Relaxed structures from a DFT study of one Zn atom on free-standing monolayer 1H-TaS2 with O in place of one S of the upper face

They can include metastable forms and reference structures, such as a clean host or a free molecule. Learned potentials proposed many of the starting structures, and made any amorphous part.

A slab (OS31Ta16Zn), relaxed in rev-vdW-DF2:
49
Lattice="13.3021 0 0 -6.6511 11.52 0 0 0 17" pbc="T T F"
S 0.007 0.001 6.373
S 11.611 2.905 6.502
S 9.974 5.752 6.527
S -1.64 8.648 6.54
S 1.644 8.643 6.547
S 8.318 8.619 6.509
S 3.325 0.028 6.589
S 6.647 0.011 6.554
S 9.949 0.027 6.592
S 1.687 2.874 6.561
S 4.974 2.883 6.596
S 8.308 2.888 6.565
S 3.336 5.75 6.563
S 0.008 5.775 6.567
S 6.646 5.752 6.601
S 4.996 8.615 6.558
Ta 11.725 0.974 7.986
Ta 6.688 9.655 7.98
Ta 1.565 0.925 8.085
Ta 8.256 0.998 8.14
Ta -0.015 3.809 8.085
Ta 9.977 3.86 8.116
Ta -1.701 6.731 8.109
Ta 1.701 6.732 8.125
Ta 4.975 6.707 8.143
Ta 8.365 6.72 8.118
Ta -3.32 9.569 8.095
Ta 0.002 9.628 8.125
Ta 3.308 9.566 8.097
Ta 5.031 0.96 8.154
Ta 6.661 3.801 8.16
Ta 3.32 3.851 8.152
O 6.624 11.498 9.15
S 3.256 0.005 9.649
S 11.651 2.819 9.641
S -0.003 5.751 9.647
S 8.259 8.699 9.636
S 1.631 2.83 9.668
S 4.964 2.878 9.719
S 8.34 2.887 9.712
S -3.322 5.755 9.707
S 3.313 5.757 9.72
S 6.659 5.776 9.679
S -1.662 8.648 9.681
S 1.659 8.648 9.69
S 5.007 8.707 9.692
S -0.001 11.507 9.731
S 3.393 11.506 9.67
Zn 5.437 10.836 10.627

A slab (OS31Ta16Zn), relaxed in rev-vdW-DF2:
49
Lattice="13.3021 0 0 -6.6511 11.52 0 0 0 17" pbc="T T F"
S -0.002 0.034 6.357
S -4.964 8.596 6.547
S -1.645 8.63 6.545
S 4.958 8.594 6.524
S 3.328 0.043 6.554
S 6.649 0.025 6.561
S 9.96 0.042 6.555
S 1.677 2.883 6.557
S 4.983 2.883 6.621
S 8.311 2.877 6.599
S 11.616 2.887 6.577
S 3.329 5.75 6.567
S 6.641 5.74 6.598
S 9.975 5.749 6.564
S -0.007 5.769 6.572
S 1.64 8.635 6.563
Ta 6.637 9.662 7.878
Ta 1.587 0.926 8.054
Ta 11.715 0.909 8.061
Ta 0.013 3.836 8.118
Ta -1.683 6.729 8.133
Ta 1.682 6.71 8.133
Ta 4.977 6.695 8.139
Ta 8.33 6.666 8.139
Ta -3.278 9.628 8.086
Ta -0.014 9.642 8.123
Ta 3.318 9.626 8.082
Ta 5.006 0.934 8.16
Ta 8.294 0.957 8.159
Ta 6.67 3.83 8.182
Ta 3.304 3.857 8.159
Ta 9.962 3.861 8.159
O 6.652 11.5 9.137
S -4.991 8.716 9.619
S 4.988 8.713 9.643
S 3.237 0.007 9.667
S 10.046 0.008 9.666
S 1.632 2.808 9.677
S 11.659 2.815 9.662
S 4.964 2.871 9.715
S 8.331 2.864 9.735
S -3.321 5.767 9.731
S -0.008 5.759 9.688
S 3.321 5.768 9.727
S 6.641 5.778 9.715
S -1.666 8.657 9.686
S 1.663 8.661 9.666
S 0 11.514 9.736
Zn 6.669 10.102 10.643

A slab (OS31Ta16Zn), relaxed in rev-vdW-DF2:
49
Lattice="13.3021 0 0 -6.6511 11.52 0 0 0 17" pbc="T T F"
S 6.647 11.506 6.231
S 6.649 0.01 6.435
S 9.968 0.018 6.448
S 3.344 5.758 6.431
S 9.954 5.757 6.429
S -1.659 8.644 6.441
S 1.652 8.645 6.447
S 5.007 8.624 6.45
S 3.328 0.017 6.451
S 1.704 2.854 6.479
S 4.989 2.876 6.488
S 8.313 2.873 6.478
S 11.588 2.855 6.484
S -0.005 5.801 6.488
S 6.646 5.768 6.501
S 8.286 8.622 6.455
Ta 0.001 3.827 7.901
Ta 1.56 0.861 7.955
Ta 5.015 0.934 8.031
Ta 8.293 0.94 8.032
Ta 11.745 0.858 7.957
Ta 3.351 3.891 8.027
Ta 9.942 3.894 8.029
Ta -1.743 6.732 8.008
Ta 1.74 6.729 8.007
Ta 4.95 6.725 8.041
Ta 8.353 6.712 8.043
Ta -3.335 9.586 7.991
Ta -0.004 9.629 8.01
Ta 3.34 9.596 7.991
Ta 6.645 9.704 7.965
Ta 6.668 3.839 8.053
O 6.646 11.512 9.003
S 3.255 0.003 9.546
S 10.039 0.005 9.55
S 1.677 2.806 9.557
S 11.619 2.808 9.557
S 4.974 2.875 9.591
S 8.328 2.87 9.602
S -3.327 5.769 9.635
S -0.003 5.814 9.55
S 3.323 5.77 9.63
S 6.645 5.785 9.593
S -1.675 8.651 9.568
S 1.67 8.653 9.562
S 5.028 8.693 9.56
S 8.265 8.693 9.554
S -0.002 11.511 9.62
Zn -0.005 3.85 10.769

A slab (OS31Ta16Zn), relaxed in rev-vdW-DF2:
49
Lattice="13.3021 0 0 -6.6511 11.52 0 0 0 17" pbc="T T F"
S 6.65 11.518 6.37
S 1.693 2.895 6.497
S 3.338 5.75 6.527
S -1.644 8.632 6.543
S 4.99 8.61 6.499
S 3.354 0.022 6.578
S 6.656 0.011 6.559
S 9.976 0.024 6.579
S 4.999 2.886 6.575
S 8.325 2.876 6.589
S 11.615 2.869 6.569
S 6.653 5.747 6.587
S 9.967 5.746 6.56
S -0.007 5.768 6.56
S 1.649 8.643 6.551
S 8.306 8.606 6.565
Ta 1.589 0.968 7.982
Ta 6.613 9.656 7.98
Ta 11.747 0.906 8.084
Ta 5.041 0.982 8.139
Ta 0.03 3.806 8.084
Ta 3.318 3.856 8.114
Ta -1.686 6.718 8.12
Ta 1.707 6.705 8.105
Ta 4.961 6.722 8.115
Ta 8.327 6.682 8.141
Ta -3.295 9.572 8.09
Ta -0.001 9.619 8.121
Ta 3.358 9.577 8.088
Ta 8.295 0.96 8.153
Ta 6.667 3.817 8.16
Ta 9.975 3.849 8.152
O -6.617 11.497 9.149
S 1.651 2.808 9.643
S 0.004 5.745 9.649
S 5.047 8.69 9.642
S 10.046 0.001 9.652
S 11.672 2.821 9.659
S 4.968 2.886 9.7
S 8.335 2.87 9.724
S -3.313 5.757 9.72
S 3.329 5.754 9.702
S 6.639 5.772 9.69
S -1.658 8.639 9.683
S 1.673 8.644 9.661
S -5.002 8.703 9.679
S -3.387 11.499 9.671
S 0.005 11.506 9.722
Zn -5.435 10.823 10.63

A slab (OS31Ta16Zn), relaxed in rev-vdW-DF2:
49
Lattice="13.3021 0 0 -6.6511 11.52 0 0 0 17" pbc="T T F"
Zn 1.735 1.022 6.271
S 6.594 11.489 7.289
S 9.975 0.016 7.53
S 11.605 2.883 7.494
S 0.004 5.772 7.536
S 1.659 8.628 7.52
S 8.291 8.608 7.508
S 6.648 0.012 7.563
S 1.678 2.926 7.575
S 4.994 2.884 7.558
S 8.308 2.889 7.604
S 3.33 5.767 7.554
S 6.655 5.761 7.577
S 9.95 5.761 7.555
S -1.66 8.633 7.568
S 4.997 8.63 7.563
S -3.277 11.515 7.55
Ta 11.683 0.969 9.041
Ta 1.552 0.883 9.142
Ta 8.329 0.924 9.135
Ta 5.028 0.993 9.142
Ta -0.081 3.848 9.087
Ta 6.617 3.844 9.15
Ta 10.036 3.844 9.126
Ta 3.393 3.882 9.145
Ta -1.666 6.673 9.113
Ta 1.665 6.734 9.116
Ta 4.979 6.698 9.138
Ta 8.316 6.741 9.127
Ta -3.38 9.568 9.085
Ta 0.049 9.597 9.114
Ta 3.295 9.609 9.097
Ta 6.69 9.654 9.062
O 6.601 11.51 10.01
S 3.28 0.005 10.623
S 1.638 2.848 10.601
S -1.68 8.651 10.64
S 5.024 8.7 10.639
S 10.061 0.006 10.654
S 11.659 2.811 10.675
S 4.978 2.874 10.729
S 8.328 2.88 10.671
S 0.008 5.749 10.674
S 3.309 5.779 10.71
S 6.659 5.781 10.7
S 9.962 5.767 10.69
S 1.672 8.638 10.696
S 8.265 8.682 10.675
S -0.004 11.513 10.697

A slab (OS31Ta16Zn), relaxed in rev-vdW-DF2:
49
Lattice="13.3021 0 0 -6.6511 11.52 0 0 0 17" pbc="T T F"
Zn 4.889 10.519 6.269
S 0.045 0.028 7.26
S 6.625 0.004 7.537
S 9.94 0.038 7.543
S 1.692 2.885 7.548
S 11.616 2.877 7.549
S 3.314 5.737 7.538
S 9.967 5.753 7.546
S 5.003 8.594 7.525
S 8.301 8.626 7.544
S 3.341 0.025 7.555
S 4.98 2.881 7.579
S 8.309 2.89 7.587
S -0.004 5.769 7.565
S 6.655 5.75 7.596
S -1.657 8.638 7.551
S 1.646 8.638 7.554
Ta 1.623 0.941 9.069
Ta 11.764 0.938 9.073
Ta 5.017 0.961 9.139
Ta 8.219 0.971 9.137
Ta 0.01 3.815 9.098
Ta 3.333 3.861 9.138
Ta 9.973 3.863 9.142
Ta -1.694 6.715 9.12
Ta 1.694 6.71 9.121
Ta 4.946 6.66 9.131
Ta 8.342 6.711 9.139
Ta -3.328 9.605 9.099
Ta -0.009 9.629 9.122
Ta 3.308 9.576 9.117
Ta 6.689 9.703 9.061
Ta 6.633 3.814 9.162
O 0.018 0.007 10.015
S 10.025 0.032 10.586
S 5.041 8.678 10.599
S 3.264 0.014 10.658
S 1.645 2.826 10.665
S 11.654 2.822 10.659
S 4.962 2.873 10.715
S 8.329 2.875 10.708
S -3.319 5.764 10.722
S -0.005 5.752 10.663
S 3.308 5.761 10.725
S 6.649 5.78 10.693
S -1.673 8.644 10.676
S 1.655 8.645 10.677
S 8.267 8.693 10.654
S -0.015 11.509 10.731

A slab (OS31Ta16Zn), relaxed in rev-vdW-DF2:
49
Lattice="13.3021 0 0 -6.6511 11.52 0 0 0 17" pbc="T T F"
Zn -4.906 10.519 6.272
S 13.246 0.033 7.256
S 3.358 0.035 7.531
S 6.669 0.006 7.536
S 1.679 2.878 7.543
S 9.979 5.739 7.535
S 3.33 5.754 7.547
S 4.997 8.629 7.543
S 8.299 8.592 7.52
S 9.955 0.029 7.563
S 4.987 2.896 7.586
S 8.315 2.88 7.577
S 11.599 2.885 7.555
S -0.004 5.769 7.566
S 6.639 5.753 7.593
S -1.653 8.637 7.55
S 1.649 8.641 7.558
Ta 1.547 0.941 9.063
Ta 11.688 0.94 9.077
Ta 5.071 0.973 9.13
Ta 8.276 0.964 9.141
Ta -0.008 3.815 9.098
Ta 3.319 3.861 9.14
Ta 9.958 3.867 9.139
Ta -1.697 6.709 9.12
Ta 1.696 6.71 9.12
Ta 4.96 6.717 9.14
Ta 8.349 6.655 9.129
Ta -3.306 9.58 9.112
Ta 0 9.631 9.121
Ta 3.335 9.607 9.101
Ta 6.616 9.704 9.06
Ta 6.673 3.818 9.16
O 13.281 0.005 10.012
S 3.267 0.03 10.586
S 8.255 8.676 10.594
S 10.027 0.018 10.659
S 1.637 2.818 10.658
S 11.644 2.828 10.664
S 4.965 2.878 10.702
S 8.33 2.873 10.718
S -3.319 5.764 10.726
S -0.005 5.753 10.661
S 3.312 5.764 10.721
S 6.644 5.78 10.694
S -1.668 8.644 10.677
S 1.662 8.647 10.671
S 5.031 8.697 10.657
S -0.002 11.51 10.728
